Relaxed crystal structures

ZnInGaO4 (P21/m), relaxed in HSE06:
{"group": "P2_1/m", "cell": {"a": 5.773, "b": 3.282, "c": 8.894, "beta": 102.7}, "sites": [["In", "2e", 0.7561, 0.25, 0.0036], ["Ga", "2e", 0.5349, 0.25, 0.3439], ["Zn", "2e", 0.9673, 0.25, 0.6439], ["O", "2e", 0.4584, 0.25, 0.1231], ["O", "2e", 0.8591, 0.25, 0.3888], ["O", "2e", 0.6034, 0.25, 0.6194], ["O", "2e", 0.0409, 0.25, 0.8778]]}

Zn2InGaO5 (P63/mmc), relaxed in HSE06:
{"group": "P6_3/mmc", "cell": {"a": 3.302, "c": 22.4}, "sites": [["Zn", "4f", "1/3", "2/3", 0.1356], ["In", "2a", 0, 0, 0], ["Ga", "2b", 0, 0, 0.25], ["O", "2c", "1/3", "2/3", 0.25], ["O", "4e", 0, 0, 0.1624], ["O", "4f", "1/3", "2/3", 0.0478]]}
